Relaxed structures from a DFT study of these cases, among others:
- the reaction Al* + 3 F* + SiCl4(g) → Al vacancy + AlF2Cl(g) + SiFCl3(g) at a top Al atom (originally bonded to 4 F and 2 O) on amorphous AlOF
- gaseous AlF2Cl
- the reaction Al* + F* + SiCl4(g) → AlCl* + SiFCl3(g) at a top Al atom (originally bonded to 4 F and 2 O) on amorphous AlOF
- the reaction Al* + F* + HCl(g) → AlCl* + HF(g) at a top Al atom (originally bonded to 4 F and 2 O) on amorphous AlOF
- a top Al atom (originally bonded to 4 F and 2 O) carrying 1 Cl (the surface has 1 F fewer) on amorphous AlOF
- the vacancy left by removing a top Al atom (originally bonded to 4 F and 2 O) and 3 F on amorphous AlOF
- the reaction AlCl* + 2 F* → Al vacancy + AlF2Cl(g) at a top Al atom (originally bonded to 4 F and 2 O) on amorphous AlOF
- the reaction Al* + 3 F* → Al vacancy + AlF3(g) at a top Al atom (originally bonded to 4 F and 2 O) on amorphous AlOF

They can include metastable forms and reference structures, such as a clean host or a free molecule. Learned potentials proposed many of the starting structures, and made any amorphous part.

A slab (Al36ClF35O36), relaxed in r2SCAN+rVV10 with the first 50 atoms held:
108
Lattice="11.8 0 0 0 11.8 0 0 0 30" pbc="T T F"
F 10.697 7.894 6
F 9.956 0.698 6.312
F 0.081 10.541 6.388
F 7.578 2.884 6.626
F 10.168 3.12 6.922
Al 11.182 9.065 7.038
F 0.736 4.896 7.112
F 4.406 11.67 7.09
F 0.494 1.266 7.216
F 5.581 4.692 7.21
Al 8.903 1.732 7.39
Al 10.992 11.716 7.613
F 3.149 5.864 7.743
O 7.801 0.434 7.751
O 10.007 10.14 7.834
Al 11.315 3.894 7.93
F 7.989 8.231 7.868
F 2.638 10.022 7.952
Al 6.657 3.512 8.078
O 0.449 8.503 8.326
O 5.63 2.116 8.474
Al 1.987 4.706 8.517
Al 3.735 11.307 8.586
O 10.121 1.186 8.706
Al 4.669 5.369 8.722
Al 6.506 0.613 8.793
F 8.25 3.054 8.789
O 0.904 3.211 8.783
F 10.396 4.955 8.819
Al 1.187 1.349 8.881
O 0.516 11.398 8.9
O 2.969 1.115 9.017
O 3.532 3.892 8.958
O 5.281 7.063 9.12
Al 8.951 9.459 9.069
Al 6.886 7.761 9.151
Al 1.305 9.852 9.228
F 1.041 6.029 9.378
O 5.343 11.234 9.398
Al 4.187 2.355 9.492
O 6.14 4.533 9.494
Al 11.675 7.544 9.806
O 9.956 8.141 9.762
O 7.263 9.385 9.835
O 7.86 6.577 10.014
F 2.766 10.49 10.148
Al 9.255 0.782 10.188
F 3.42 5.972 10.242
F 9.342 10.8 10.253
O 7.462 0.971 10.381
F 0.767 1.412 10.598
O 0.767 8.872 10.708
Al 5.942 10.31 10.816
Al 6.997 5.259 10.908
Al 4.463 7.212 10.931
O 4.95 2.045 11.06
Al 9.277 7.044 11.063
O 5.013 8.872 11.137
O 10.998 6.375 11.154
Al 6.69 2.151 11.483
F 2.455 3.41 11.502
O 10.027 1.163 11.648
F 0.047 3.458 11.689
O 7.508 3.682 11.684
O 5.583 6.034 11.719
O 4.718 11.134 12.045
F 2.682 1.072 12.057
Al 1.167 2.095 12.142
Al 11.646 5.134 12.201
F 7.199 10.548 12.174
O 3.248 7.76 12.255
O 8.233 5.929 12.353
O 9.139 8.204 12.416
Al 0.71 9.307 12.398
Al 3.853 9.548 12.427
Al 4.47 1.049 12.575
Al 10.628 0.175 12.89
O 1.43 5.373 12.917
O 2.162 10.187 12.904
O 11.031 10.166 12.912
O 6.339 1.264 13.002
Al 2.834 4.109 13.106
F 10.251 4.572 13.065
O 0.486 0.771 13.19
Al 8.344 4.321 13.246
F 0.722 7.809 13.242
F 4.097 2.835 13.342
Al 9.347 9.649 13.398
Al 5.455 5.913 13.474
Al 2.394 6.806 13.489
Al 7.33 11.747 13.513
F 1.641 2.934 13.717
O 3.775 5.473 13.687
Al 8.118 7.28 13.656
O 9.055 11.429 13.67
F 6.542 4.619 13.917
Al 1.873 11.624 13.922
F 8.583 2.854 14.031
O 6.34 7.314 14.023
F 4.755 9.313 13.972
F 3.518 0.464 14.141
O 8.133 8.942 14.485
F 6.502 10.883 14.74
Al 6.328 8.965 14.858
F 2.493 7.411 15.027
Cl 8.941 5.908 15.17
F 1.302 11.206 15.406
F 5.944 8.82 16.444

A slab (Al35F33O36), relaxed in r2SCAN+rVV10 with the first 50 atoms held:
104
Lattice="11.8 0 0 0 11.8 0 0 0 30" pbc="T T F"
F 10.697 7.894 6
F 9.956 0.698 6.312
F 0.081 10.541 6.388
F 7.578 2.884 6.626
F 10.168 3.12 6.922
Al 11.182 9.065 7.038
F 0.736 4.896 7.112
F 4.406 11.67 7.09
F 0.494 1.266 7.216
F 5.581 4.692 7.21
Al 8.903 1.732 7.39
Al 10.992 11.716 7.613
F 3.149 5.864 7.743
O 7.801 0.434 7.751
O 10.007 10.14 7.834
Al 11.315 3.894 7.93
F 7.989 8.231 7.868
F 2.638 10.022 7.952
Al 6.657 3.512 8.078
O 0.449 8.503 8.326
O 5.63 2.116 8.474
Al 1.987 4.706 8.517
Al 3.735 11.307 8.586
O 10.121 1.186 8.706
Al 4.669 5.369 8.722
Al 6.506 0.613 8.793
F 8.25 3.054 8.789
O 0.904 3.211 8.783
F 10.396 4.955 8.819
Al 1.187 1.349 8.881
O 0.516 11.398 8.9
O 2.969 1.115 9.017
O 3.532 3.892 8.958
O 5.281 7.063 9.12
Al 8.951 9.459 9.069
Al 6.886 7.761 9.151
Al 1.305 9.852 9.228
F 1.041 6.029 9.378
O 5.343 11.234 9.398
Al 4.187 2.355 9.492
O 6.14 4.533 9.494
Al 11.675 7.544 9.806
O 9.956 8.141 9.762
O 7.263 9.385 9.835
O 7.86 6.577 10.014
F 2.766 10.49 10.148
Al 9.255 0.782 10.188
F 3.42 5.972 10.242
F 9.342 10.8 10.253
O 7.462 0.971 10.381
F 0.85 1.494 10.661
O 0.757 8.877 10.676
Al 6.992 5.177 10.9
Al 4.47 7.217 10.925
Al 5.932 10.254 10.873
Al 9.342 6.963 10.96
O 4.784 8.942 10.956
O 4.845 1.958 11.055
O 11.1 6.476 11.182
Al 6.607 2.118 11.503
O 10.23 1.183 11.623
O 7.16 3.667 11.733
F 8.811 5.415 11.83
O 5.743 6.219 11.755
O 4.553 11.175 11.961
Al 0.082 2.085 12.115
F 11.304 3.736 12.108
O 3.211 7.753 12.226
Al 3.562 9.618 12.18
Al 0.45 9.174 12.361
O 6.952 9.855 12.408
O 8.911 7.769 12.536
Al 4.507 1.035 12.581
F 1.694 2.747 12.612
Al 11.651 5.621 12.687
O 10.662 9.959 12.669
O 1.859 10.189 12.798
Al 10.408 11.709 12.875
O 6.284 1.181 13.012
Al 8.712 9.496 12.969
O 1.582 5.329 13.052
F 0.541 7.691 13.198
O 0.176 0.681 13.296
F 4.069 2.765 13.266
Al 5.696 5.958 13.519
Al 8.824 6.154 13.53
Al 2.676 6.687 13.52
O 8.796 11.352 13.477
Al 2.776 3.992 13.622
F 3.085 0.624 13.678
O 4.006 5.409 13.723
F 4.397 9.615 13.846
O 10.427 5.724 13.871
Al 6.149 9.38 13.921
Al 1.592 11.556 13.898
Al 7.383 0.417 14.138
O 7.286 5.692 14.077
F 5.683 7.687 14.112
F 7.856 9.028 14.53
F 6.33 10.943 14.813
F 2.557 7.493 14.958
F 2.265 3.492 15.113
F 7.913 1.392 15.344
F 1.32 11.12 15.448

A slab (Al35F33O36), relaxed in r2SCAN+rVV10 with the first 50 atoms held:
104
Lattice="11.8 0 0 0 11.8 0 0 0 30" pbc="T T F"
F 10.697 7.894 6
F 9.956 0.698 6.312
F 0.081 10.541 6.388
F 7.578 2.884 6.626
F 10.168 3.12 6.922
Al 11.182 9.065 7.038
F 0.736 4.896 7.112
F 4.406 11.67 7.09
F 0.494 1.266 7.216
F 5.581 4.692 7.21
Al 8.903 1.732 7.39
Al 10.992 11.716 7.613
F 3.149 5.864 7.743
O 7.801 0.434 7.751
O 10.007 10.14 7.834
Al 11.315 3.894 7.93
F 7.989 8.231 7.868
F 2.638 10.022 7.952
Al 6.657 3.512 8.078
O 0.449 8.503 8.326
O 5.63 2.116 8.474
Al 1.987 4.706 8.517
Al 3.735 11.307 8.586
O 10.121 1.186 8.706
Al 4.669 5.369 8.722
Al 6.506 0.613 8.793
F 8.25 3.054 8.789
O 0.904 3.211 8.783
F 10.396 4.955 8.819
Al 1.187 1.349 8.881
O 0.516 11.398 8.9
O 2.969 1.115 9.017
O 3.532 3.892 8.958
O 5.281 7.063 9.12
Al 8.951 9.459 9.069
Al 6.886 7.761 9.151
Al 1.305 9.852 9.228
F 1.041 6.029 9.378
O 5.343 11.234 9.398
Al 4.187 2.355 9.492
O 6.14 4.533 9.494
Al 11.675 7.544 9.806
O 9.956 8.141 9.762
O 7.263 9.385 9.835
O 7.86 6.577 10.014
F 2.766 10.49 10.148
Al 9.255 0.782 10.188
F 3.42 5.972 10.242
F 9.342 10.8 10.253
O 7.462 0.971 10.381
F 0.76 1.57 10.601
O 0.723 8.916 10.692
Al 6.976 5.176 10.918
Al 4.446 7.215 10.899
Al 6.01 10.248 10.879
Al 9.282 7.053 10.964
O 4.916 8.879 10.994
O 4.862 2.06 11.127
O 10.971 6.448 11.249
Al 6.651 2.146 11.526
O 10.224 1.36 11.574
O 7.389 3.644 11.604
O 5.635 6.128 11.735
Al 0.033 2.342 11.982
F 1.601 3.427 12.044
O 4.701 11.058 11.952
O 3.087 7.845 12.109
F 2.713 1.125 12.232
F 8.314 5.847 12.227
Al 3.667 9.601 12.177
O 9.022 8.178 12.296
Al 0.591 9.496 12.34
O 7.145 10.013 12.388
Al 4.515 0.877 12.512
F 11.043 3.88 12.466
O 10.822 10.304 12.632
Al 8.949 9.865 12.813
O 2.057 10.401 12.758
Al 10.548 0.238 12.945
Al 11.214 5.746 12.885
O 6.273 1.2 13.015
O 0.302 1.076 13.217
F 0.68 8.076 13.309
Al 2.377 4.381 13.381
O 1.133 5.637 13.355
O 3.646 5.616 13.508
Al 5.445 5.965 13.484
Al 2.335 7.029 13.493
O 8.909 11.613 13.472
Al 8.528 7.045 13.613
Al 1.961 0.218 13.656
F 4.734 9.162 13.715
Al 6.482 9.163 13.811
O 6.702 7.354 13.92
O 10.02 6.273 14.007
F 3.757 0.499 14.122
Al 7.344 0.388 14.153
F 6.196 4.699 14.229
F 2.538 3.077 14.386
F 8.403 9.078 14.428
F 6.523 10.707 14.776
F 2.681 7.702 14.966
F 1.424 11.578 15.162
F 7.704 1.28 15.481

A slab (Al35F33O36), relaxed in r2SCAN+rVV10 with the first 50 atoms held:
104
Lattice="11.8 0 0 0 11.8 0 0 0 30" pbc="T T F"
F 10.697 7.894 6
F 9.956 0.698 6.312
F 0.081 10.541 6.388
F 7.578 2.884 6.626
F 10.168 3.12 6.922
Al 11.182 9.065 7.038
F 0.736 4.896 7.112
F 4.406 11.67 7.09
F 0.494 1.266 7.216
F 5.581 4.692 7.21
Al 8.903 1.732 7.39
Al 10.992 11.716 7.613
F 3.149 5.864 7.743
O 7.801 0.434 7.751
O 10.007 10.14 7.834
Al 11.315 3.894 7.93
F 7.989 8.231 7.868
F 2.638 10.022 7.952
Al 6.657 3.512 8.078
O 0.449 8.503 8.326
O 5.63 2.116 8.474
Al 1.987 4.706 8.517
Al 3.735 11.307 8.586
O 10.121 1.186 8.706
Al 4.669 5.369 8.722
Al 6.506 0.613 8.793
F 8.25 3.054 8.789
O 0.904 3.211 8.783
F 10.396 4.955 8.819
Al 1.187 1.349 8.881
O 0.516 11.398 8.9
O 2.969 1.115 9.017
O 3.532 3.892 8.958
O 5.281 7.063 9.12
Al 8.951 9.459 9.069
Al 6.886 7.761 9.151
Al 1.305 9.852 9.228
F 1.041 6.029 9.378
O 5.343 11.234 9.398
Al 4.187 2.355 9.492
O 6.14 4.533 9.494
Al 11.675 7.544 9.806
O 9.956 8.141 9.762
O 7.263 9.385 9.835
O 7.86 6.577 10.014
F 2.766 10.49 10.148
Al 9.255 0.782 10.188
F 3.42 5.972 10.242
F 9.342 10.8 10.253
O 7.462 0.971 10.381
F 0.722 1.656 10.668
O 0.797 8.842 10.69
Al 7.069 5.218 10.828
O 4.78 8.894 10.841
Al 9.346 6.794 10.906
Al 4.51 7.171 10.913
Al 5.964 10.198 10.902
O 4.802 1.826 11.069
O 11.106 6.453 11.171
F 2.722 3.685 11.308
Al 6.474 1.864 11.559
O 8.714 5.083 11.574
O 10.141 1.206 11.664
O 5.792 6.143 11.735
F 6.829 3.531 11.854
Al 3.491 9.561 11.97
O 4.61 10.953 12.12
F 2.506 0.758 12.207
Al 0.019 2.112 12.198
F 11.207 3.798 12.229
O 3.294 7.727 12.279
O 8.861 7.848 12.304
O 7.173 10.153 12.317
Al 0.435 9.207 12.364
O 10.659 10.007 12.583
Al 4.27 0.873 12.656
Al 11.642 5.81 12.722
O 1.912 10.085 12.774
Al 8.828 9.572 12.856
Al 2.778 3.98 12.959
Al 10.381 11.755 12.956
O 6.181 1.036 13.055
O 1.534 5.423 13.105
Al 8.838 4.551 13.219
F 0.247 7.686 13.215
O 0.154 0.668 13.267
F 1.369 2.844 13.259
F 3.888 2.62 13.39
Al 5.701 5.968 13.491
O 4.016 5.261 13.578
Al 2.803 6.632 13.574
Al 7.028 11.396 13.624
F 8.907 2.987 13.747
O 10.101 5.778 13.743
O 8.842 11.306 13.653
Al 1.772 11.651 13.708
Al 8.745 6.986 13.826
O 7.503 5.67 13.907
F 3.459 0.271 14.224
F 5.511 7.447 14.232
F 8.737 8.562 14.568
F 2.457 7.364 15.005
F 6.418 10.862 15.053
F 1.202 11.103 15.177

A slab (Al35F33O36), relaxed in r2SCAN+rVV10 with the first 50 atoms held:
104
Lattice="11.8 0 0 0 11.8 0 0 0 30" pbc="T T F"
F 10.697 7.894 6
F 9.956 0.698 6.312
F 0.081 10.541 6.388
F 7.578 2.884 6.626
F 10.168 3.12 6.922
Al 11.182 9.065 7.038
F 0.736 4.896 7.112
F 4.406 11.67 7.09
F 0.494 1.266 7.216
F 5.581 4.692 7.21
Al 8.903 1.732 7.39
Al 10.992 11.716 7.613
F 3.149 5.864 7.743
O 7.801 0.434 7.751
O 10.007 10.14 7.834
Al 11.315 3.894 7.93
F 7.989 8.231 7.868
F 2.638 10.022 7.952
Al 6.657 3.512 8.078
O 0.449 8.503 8.326
O 5.63 2.116 8.474
Al 1.987 4.706 8.517
Al 3.735 11.307 8.586
O 10.121 1.186 8.706
Al 4.669 5.369 8.722
Al 6.506 0.613 8.793
F 8.25 3.054 8.789
O 0.904 3.211 8.783
F 10.396 4.955 8.819
Al 1.187 1.349 8.881
O 0.516 11.398 8.9
O 2.969 1.115 9.017
O 3.532 3.892 8.958
O 5.281 7.063 9.12
Al 8.951 9.459 9.069
Al 6.886 7.761 9.151
Al 1.305 9.852 9.228
F 1.041 6.029 9.378
O 5.343 11.234 9.398
Al 4.187 2.355 9.492
O 6.14 4.533 9.494
Al 11.675 7.544 9.806
O 9.956 8.141 9.762
O 7.263 9.385 9.835
O 7.86 6.577 10.014
F 2.766 10.49 10.148
Al 9.255 0.782 10.188
F 3.42 5.972 10.242
F 9.342 10.8 10.253
O 7.462 0.971 10.381
F 0.642 1.548 10.575
O 0.756 8.892 10.688
Al 7.043 5.245 10.885
Al 9.335 6.857 10.943
Al 4.484 7.214 10.905
O 4.824 8.929 10.862
Al 5.995 10.232 10.92
O 4.789 1.891 11.061
O 11.132 6.523 11.242
Al 6.474 1.901 11.543
O 10.132 1.255 11.649
O 8.703 5.196 11.676
F 6.886 3.55 11.764
O 5.735 6.173 11.755
Al 3.484 9.638 11.921
Al 0.023 2.149 12.077
O 3.178 7.815 12.149
O 4.604 11.027 12.1
F 2.492 0.843 12.185
F 1.469 3.202 12.283
O 8.9 7.942 12.305
Al 0.432 9.4 12.33
O 7.205 10.24 12.325
F 10.897 3.66 12.432
Al 4.255 0.956 12.65
O 10.668 10.181 12.583
O 1.919 10.226 12.724
Al 11.738 6.258 12.884
Al 8.859 9.659 12.898
Al 10.379 0.099 13.027
O 6.159 1.107 13.05
Al 9.387 4.439 13.064
F 3.808 2.746 13.225
O 1.545 5.654 13.184
O 0.174 0.87 13.29
F 0.167 7.972 13.313
Al 2.618 4.101 13.526
Al 5.635 6.111 13.545
Al 2.942 6.843 13.624
Al 7.027 11.481 13.637
O 3.981 5.337 13.689
O 8.839 11.423 13.695
Al 1.77 11.764 13.707
O 10.168 5.903 13.773
Al 8.69 7.033 13.819
F 8.764 3.132 13.855
O 7.303 6.058 14.058
F 4.922 7.585 14.056
F 3.44 0.394 14.222
F 8.797 8.666 14.536
F 1.896 3.492 14.892
F 2.335 7.673 14.915
F 6.379 10.905 15.031
F 1.114 11.126 15.099

A slab (Al35F33O36), relaxed in r2SCAN+rVV10 with the first 50 atoms held:
104
Lattice="11.8 0 0 0 11.8 0 0 0 30" pbc="T T F"
F 10.697 7.894 6
F 9.956 0.698 6.312
F 0.081 10.541 6.388
F 7.578 2.884 6.626
F 10.168 3.12 6.922
Al 11.182 9.065 7.038
F 0.736 4.896 7.112
F 4.406 11.67 7.09
F 0.494 1.266 7.216
F 5.581 4.692 7.21
Al 8.903 1.732 7.39
Al 10.992 11.716 7.613
F 3.149 5.864 7.743
O 7.801 0.434 7.751
O 10.007 10.14 7.834
Al 11.315 3.894 7.93
F 7.989 8.231 7.868
F 2.638 10.022 7.952
Al 6.657 3.512 8.078
O 0.449 8.503 8.326
O 5.63 2.116 8.474
Al 1.987 4.706 8.517
Al 3.735 11.307 8.586
O 10.121 1.186 8.706
Al 4.669 5.369 8.722
Al 6.506 0.613 8.793
F 8.25 3.054 8.789
O 0.904 3.211 8.783
F 10.396 4.955 8.819
Al 1.187 1.349 8.881
O 0.516 11.398 8.9
O 2.969 1.115 9.017
O 3.532 3.892 8.958
O 5.281 7.063 9.12
Al 8.951 9.459 9.069
Al 6.886 7.761 9.151
Al 1.305 9.852 9.228
F 1.041 6.029 9.378
O 5.343 11.234 9.398
Al 4.187 2.355 9.492
O 6.14 4.533 9.494
Al 11.675 7.544 9.806
O 9.956 8.141 9.762
O 7.263 9.385 9.835
O 7.86 6.577 10.014
F 2.766 10.49 10.148
Al 9.255 0.782 10.188
F 3.42 5.972 10.242
F 9.342 10.8 10.253
O 7.462 0.971 10.381
F 0.67 1.512 10.592
O 0.743 8.894 10.689
Al 6.882 5.292 10.818
Al 4.411 7.256 10.943
Al 5.962 10.307 10.887
Al 9.344 7.121 11.045
O 4.94 2.128 11.059
O 11.033 6.435 11.125
O 4.893 8.935 11.05
Al 6.674 2.168 11.481
F 2.252 3.503 11.516
O 9.96 1.219 11.659
O 7.438 3.804 11.716
O 5.663 6.163 11.753
O 4.618 11.238 11.946
F 2.58 1.171 12.036
F 11.603 3.499 12.002
Al 1.015 2.163 12.179
O 3.149 7.811 12.192
Al 3.665 9.667 12.244
O 8.93 8.111 12.34
Al 11.38 5.248 12.387
Al 0.551 9.356 12.36
Al 4.379 1.119 12.542
O 6.998 10.185 12.52
O 10.828 10.17 12.754
O 2.007 10.272 12.813
Al 10.509 0.168 12.888
O 9.706 5.138 12.93
O 6.292 1.288 12.989
O 1.279 5.426 13.022
Al 2.714 4.177 13.11
Al 9.033 9.631 13.084
O 0.37 0.793 13.202
F 4.02 2.891 13.295
Al 8.342 4.169 13.252
F 0.659 7.897 13.26
Al 5.446 6.098 13.529
Al 2.314 6.866 13.457
Al 7.208 11.71 13.516
O 3.758 5.517 13.576
O 8.937 11.452 13.621
F 1.6 2.944 13.765
F 4.544 9.545 13.814
F 6.843 4.974 13.922
Al 1.785 11.67 13.889
Al 6.31 9.179 14.005
F 3.436 0.508 14.098
F 8.522 2.768 14.122
O 5.992 7.53 14.208
F 8.09 9.145 14.545
F 6.388 10.89 14.841
F 2.465 7.415 15.014
F 1.278 11.221 15.389

A slab (Al35F33O36), relaxed in r2SCAN+rVV10 with the first 50 atoms held:
104
Lattice="11.8 0 0 0 11.8 0 0 0 30" pbc="T T F"
F 10.697 7.894 6
F 9.956 0.698 6.312
F 0.081 10.541 6.388
F 7.578 2.884 6.626
F 10.168 3.12 6.922
Al 11.182 9.065 7.038
F 0.736 4.896 7.112
F 4.406 11.67 7.09
F 0.494 1.266 7.216
F 5.581 4.692 7.21
Al 8.903 1.732 7.39
Al 10.992 11.716 7.613
F 3.149 5.864 7.743
O 7.801 0.434 7.751
O 10.007 10.14 7.834
Al 11.315 3.894 7.93
F 7.989 8.231 7.868
F 2.638 10.022 7.952
Al 6.657 3.512 8.078
O 0.449 8.503 8.326
O 5.63 2.116 8.474
Al 1.987 4.706 8.517
Al 3.735 11.307 8.586
O 10.121 1.186 8.706
Al 4.669 5.369 8.722
Al 6.506 0.613 8.793
F 8.25 3.054 8.789
O 0.904 3.211 8.783
F 10.396 4.955 8.819
Al 1.187 1.349 8.881
O 0.516 11.398 8.9
O 2.969 1.115 9.017
O 3.532 3.892 8.958
O 5.281 7.063 9.12
Al 8.951 9.459 9.069
Al 6.886 7.761 9.151
Al 1.305 9.852 9.228
F 1.041 6.029 9.378
O 5.343 11.234 9.398
Al 4.187 2.355 9.492
O 6.14 4.533 9.494
Al 11.675 7.544 9.806
O 9.956 8.141 9.762
O 7.263 9.385 9.835
O 7.86 6.577 10.014
F 2.766 10.49 10.148
Al 9.255 0.782 10.188
F 3.42 5.972 10.242
F 9.342 10.8 10.253
O 7.462 0.971 10.381
F 0.72 1.575 10.609
O 0.783 8.898 10.697
O 4.813 8.896 10.834
Al 7.066 5.245 10.868
Al 4.511 7.17 10.942
Al 6 10.195 10.894
Al 9.304 6.888 11.009
O 4.799 1.948 11.122
O 11.092 6.545 11.253
F 7.249 3.426 11.428
Al 6.517 1.921 11.523
F 2.428 3.681 11.522
O 10.102 1.301 11.639
O 5.769 6.149 11.782
O 8.585 5.356 11.867
Al 3.468 9.592 11.902
Al 11.668 2.157 11.976
O 4.633 10.939 12.069
F 2.597 0.958 12.151
O 3.24 7.812 12.24
F 11.526 3.791 12.272
O 8.932 8.1 12.305
Al 0.458 9.424 12.34
O 7.22 10.322 12.297
Al 4.36 0.796 12.533
O 10.717 10.28 12.566
O 1.94 10.303 12.724
Al 8.902 9.808 12.804
Al 11.599 6.212 12.917
Al 10.424 0.168 13.045
O 6.158 1.117 13.026
Al 2.489 4.319 13.085
O 0.207 0.948 13.217
O 1.458 5.755 13.264
F 0.136 8.006 13.296
Al 1.834 0.125 13.65
F 6.527 4.251 13.613
Al 8.514 4.88 13.555
O 3.922 5.244 13.568
Al 5.718 5.84 13.566
Al 7.063 11.527 13.634
O 8.859 11.542 13.649
Al 3.034 6.845 13.725
O 10.085 6.08 13.89
Al 8.841 7.354 13.906
F 2.107 2.965 14.006
F 9.051 3.367 13.995
F 3.581 0.528 14.135
O 7.496 6.298 14.187
F 4.954 7.286 14.21
F 8.9 8.982 14.532
F 2.414 7.67 15.015
F 6.428 10.949 15.032
F 1.273 11.396 15.121
